Relaxed structures from a DFT study of gaseous GaMe2(iPr); name: isopropyldimethylgallium

They can include metastable forms and fragments. An ion may have rearranged or come apart. Learned potentials proposed many of the starting structures.

The neutral form of GaMe2(iPr) (5 C, 1 Ga and 13 H atoms, singlet), relaxed in ωB97X-D3(BJ):
19
pbc="F F F"
Ga -0.147 -0.476 0.79
C 0.807 0.116 2.413
H 0.757 -0.614 3.234
H 0.402 1.076 2.775
H 1.87 0.295 2.178
C -0.919 -2.284 0.624
H -1.986 -2.226 0.353
H -0.826 -2.88 1.544
H -0.42 -2.833 -0.193
C 0.821 1.803 -0.771
C -0.33 0.79 -0.728
C -0.508 0.065 -2.067
H 0.682 2.548 -1.576
H 1.788 1.305 -0.96
H 0.922 2.354 0.178
H -1.264 1.349 -0.519
H 0.387 -0.529 -2.325
H -0.673 0.773 -2.899
H -1.362 -0.632 -2.049

The cation of GaMe2(iPr) (5 C, 1 Ga and 13 H atoms, charge +1, doublet), relaxed in ωB97X-D3(BJ):
19
pbc="F F F"
Ga 0.015 0.085 1.187
C -0.715 1.723 1.888
H -1.64 1.995 1.357
H -0.932 1.613 2.961
H 0.016 2.536 1.754
C 0.751 -1.683 1.389
H 0.263 -2.394 0.706
H 0.612 -2.025 2.426
H 1.828 -1.663 1.163
C 1.275 -0.111 -1.635
C 0.012 0.461 -1.079
C -1.303 -0.215 -1.337
H 2.179 0.336 -1.194
H 1.318 -1.207 -1.548
H 1.309 0.13 -2.717
H -0.023 1.557 -0.98
H -1.246 -1.31 -1.241
H -1.594 -0.004 -2.386
H -2.126 0.176 -0.716

The anion of GaMe2(iPr) (5 C, 1 Ga and 13 H atoms, charge -1, doublet), relaxed in ωB97X-D3(BJ):
19
pbc="F F F"
Ga 0.462 -0.775 0.601
C 0.742 0.117 2.412
H 0.986 -0.623 3.194
H -0.189 0.636 2.719
H 1.553 0.866 2.392
C -0.98 -2.209 0.737
H -1.948 -1.74 1.007
H -0.738 -2.952 1.518
H -1.124 -2.754 -0.212
C 0.877 1.796 -0.877
C -0.111 0.635 -0.767
C -0.423 0.042 -2.141
H 0.529 2.596 -1.567
H 1.854 1.444 -1.255
H 1.065 2.263 0.105
H -1.058 1.029 -0.34
H 0.483 -0.407 -2.589
H -0.804 0.798 -2.862
H -1.177 -0.762 -2.074
